Relaxed structures: P21/c MoO2(10-1) on P63/mmc Lu(10-10)

3 cells of MoO2(10-1) on 4 of Lu(10-10), with [101] along [0001]; the film is strained by −1.9% and −4.1% in the plane and +3.8% along its normal. The learned potential PET-MAD placed the film on the substrate, for up to three pairs of terminations. DFT then relaxed up to 6 Å on each side of the interface, with the rest of the substrate held and the rest of the film rigid, and the same atoms of each slab alone.

The interface (32 Lu, 30 Mo and 60 O atoms), relaxed in r2SCAN+rVV10:
122
Lattice="0 5.4603 0 -13.9993 0 0 0 0 38.4" pbc="T T F"
Lu -12.254 4.093 7.589
Lu -8.754 4.093 7.589
Lu -5.254 4.093 7.589
Lu -1.754 4.093 7.589
Lu -10.5 1.362 8.588
Lu -7 1.362 8.588
Lu -3.5 1.362 8.588
Lu 0 1.362 8.588
Lu -10.5 4.092 10.455
Lu -7 4.092 10.455
Lu -3.5 4.092 10.455
Lu -0.001 4.092 10.455
Lu -12.252 1.361 11.463
Lu -8.752 1.361 11.463
Lu -5.252 1.361 11.463
Lu -1.753 1.361 11.463
Lu -12.089 4.102 13.348
Lu -5.23 4.136 13.443
Lu -1.71 4.047 13.611
Lu -8.673 4.191 13.658
Lu -13.853 1.343 14.228
Lu -7.069 1.506 14.402
Lu -3.621 1.3 14.457
Lu -10.474 1.415 14.514
Lu -13.522 4.065 16.29
Lu -1.532 1.168 16.793
Lu -10.068 4.293 16.838
Lu -6.396 4.595 16.843
Lu -3.156 3.966 16.922
O -11.941 3.563 17.633
Lu -8.443 1.56 17.677
O -0.992 4.368 17.774
O -10.422 0.679 17.939
O -4.947 3.442 17.912
Lu -12.419 1.551 17.985
O -6.327 0.978 18.077
O -0.422 1.425 18.537
Lu -4.145 1.567 18.892
Mo -6.591 3.039 19.221
Mo -1.517 3.003 19.385
Mo -10.604 3.205 19.47
Mo -1.482 5.36 19.52
Mo -10.605 5.36 19.838
O -8.05 1.468 19.859
Mo -6.522 0.177 20.005
O -12.05 1.484 20.108
O -2.543 1.467 20.405
O -12.113 4.251 20.429
O -2.601 4.149 20.616
O -4.85 2.735 20.661
O -7.306 4.036 20.719
O -4.83 0.105 20.871
O -0.303 2.789 20.926
O -0.248 0.045 21.099
O -9.746 2.804 21.154
O -9.58 5.378 21.367
Mo -13.149 1.542 21.916
Mo -8.465 1.491 21.977
Mo -3.823 1.549 21.98
Mo -3.855 3.954 22.032
Mo -13.22 3.983 22.067
Mo -8.529 3.885 22.244
O -12.108 0.036 22.913
O -2.838 0.037 22.982
O -7.476 5.443 23.029
O -7.348 2.619 23.145
O -12.019 2.712 23.063
O -2.741 2.722 23.122
O -5.079 1.361 23.416
O -0.367 1.371 23.437
O -9.635 1.34 23.535
O -5.18 4.035 23.542
O -0.473 4.035 23.593
O -9.791 4.009 23.701
Mo -10.862 0.095 24.467
Mo -6.195 0.095 24.467
Mo -1.529 0.095 24.467
Mo -10.786 2.536 24.614
Mo -6.12 2.536 24.614
Mo -1.453 2.536 24.614
O -11.808 4.067 25.521
O -7.142 4.067 25.521
O -2.475 4.067 25.521
O -11.893 1.281 25.669
O -7.226 1.281 25.669
O -2.56 1.281 25.669
O -9.576 5.418 25.952
O -4.909 5.418 25.952
O -0.243 5.418 25.952
O -9.486 2.619 26.108
O -4.82 2.619 26.108
O -0.154 2.619 26.108
Mo -13.115 4.15 26.979
Mo -8.449 4.15 26.979
Mo -3.783 4.15 26.979
Mo -13.164 1.138 27.091
Mo -8.497 1.138 27.091
Mo -3.831 1.138 27.091
O -12.129 2.68 28.059
O -7.462 2.68 28.059
O -2.796 2.68 28.059
O -12.046 5.328 28.17
O -7.38 5.328 28.17
O -2.713 5.328 28.17
O -9.679 4.003 28.538
O -5.013 4.003 28.538
O -0.346 4.003 28.538
O -9.718 1.244 28.721
O -5.051 1.244 28.721
O -0.385 1.244 28.721
Mo -10.879 2.695 29.46
Mo -6.213 2.695 29.46
Mo -1.546 2.695 29.46
Mo -10.829 5.232 29.589
Mo -6.162 5.232 29.589
Mo -1.496 5.232 29.589
O -11.491 1.262 30.583
O -6.824 1.262 30.583
O -2.158 1.262 30.583
O -10.857 3.909 30.933
O -6.191 3.909 30.933
O -1.524 3.909 30.933

The strained slab of P21/c MoO2(10-1) alone (30 Mo and 60 O atoms), relaxed in r2SCAN+rVV10:
90
Lattice="0 5.4603 0 -13.9993 0 0 0 0 25.92" pbc="T T F"
O -10.913 4.322 6.588
O -6.247 4.323 6.588
O -1.58 4.322 6.588
O -9.85 1.477 7.059
O -5.183 1.477 7.059
O -0.517 1.477 7.059
Mo -10.736 2.957 7.842
Mo -6.07 2.958 7.842
Mo -1.403 2.957 7.842
Mo -10.673 0.065 8.049
Mo -6.007 0.065 8.049
Mo -1.34 0.065 8.049
O -11.819 1.497 8.787
O -7.153 1.497 8.787
O -2.487 1.497 8.787
O -11.901 4.187 8.937
O -7.235 4.186 8.937
O -2.569 4.187 8.937
O -9.582 2.867 9.382
O -4.916 2.867 9.382
O -0.25 2.867 9.382
O -9.448 0.047 9.485
O -4.781 0.047 9.485
O -0.115 0.047 9.485
Mo -13.073 1.602 10.399
Mo -8.407 1.602 10.399
Mo -3.74 1.602 10.399
Mo -13.107 4.031 10.5
Mo -8.441 4.031 10.5
Mo -3.775 4.031 10.5
O -12.063 0.105 11.363
O -7.397 0.105 11.363
O -2.73 0.105 11.363
O -11.969 2.768 11.54
O -7.302 2.768 11.54
O -2.636 2.768 11.54
O -9.638 1.439 11.859
O -4.972 1.439 11.859
O -0.305 1.439 11.859
O -9.727 4.108 12.011
O -5.06 4.108 12.011
O -0.394 4.108 12.011
Mo -10.78 0.18 12.88
Mo -6.114 0.18 12.88
Mo -1.448 0.18 12.88
Mo -10.705 2.621 13.027
Mo -6.038 2.621 13.027
Mo -1.372 2.621 13.027
O -11.727 4.152 13.934
O -7.06 4.152 13.934
O -2.394 4.152 13.934
O -11.811 1.366 14.082
O -7.145 1.366 14.082
O -2.478 1.366 14.082
O -9.494 0.043 14.365
O -4.828 0.043 14.365
O -0.162 0.043 14.365
O -9.405 2.704 14.522
O -4.739 2.704 14.522
O -0.072 2.704 14.522
Mo -13.034 4.235 15.392
Mo -8.367 4.235 15.392
Mo -3.701 4.235 15.392
Mo -13.082 1.223 15.505
Mo -8.416 1.223 15.505
Mo -3.749 1.223 15.505
O -12.047 2.765 16.473
O -7.381 2.765 16.473
O -2.715 2.765 16.473
O -11.964 5.412 16.583
O -7.298 5.412 16.583
O -2.632 5.412 16.583
O -9.598 4.088 16.952
O -4.932 4.088 16.952
O -0.265 4.088 16.952
O -9.636 1.329 17.134
O -4.97 1.329 17.134
O -0.303 1.329 17.134
Mo -10.798 2.78 17.873
Mo -6.131 2.78 17.873
Mo -1.465 2.78 17.873
Mo -10.747 5.317 18.002
Mo -6.081 5.317 18.002
Mo -1.414 5.317 18.002
O -11.409 1.347 18.996
O -6.743 1.347 18.996
O -2.076 1.347 18.996
O -10.776 3.994 19.347
O -6.11 3.994 19.347
O -1.443 3.994 19.347
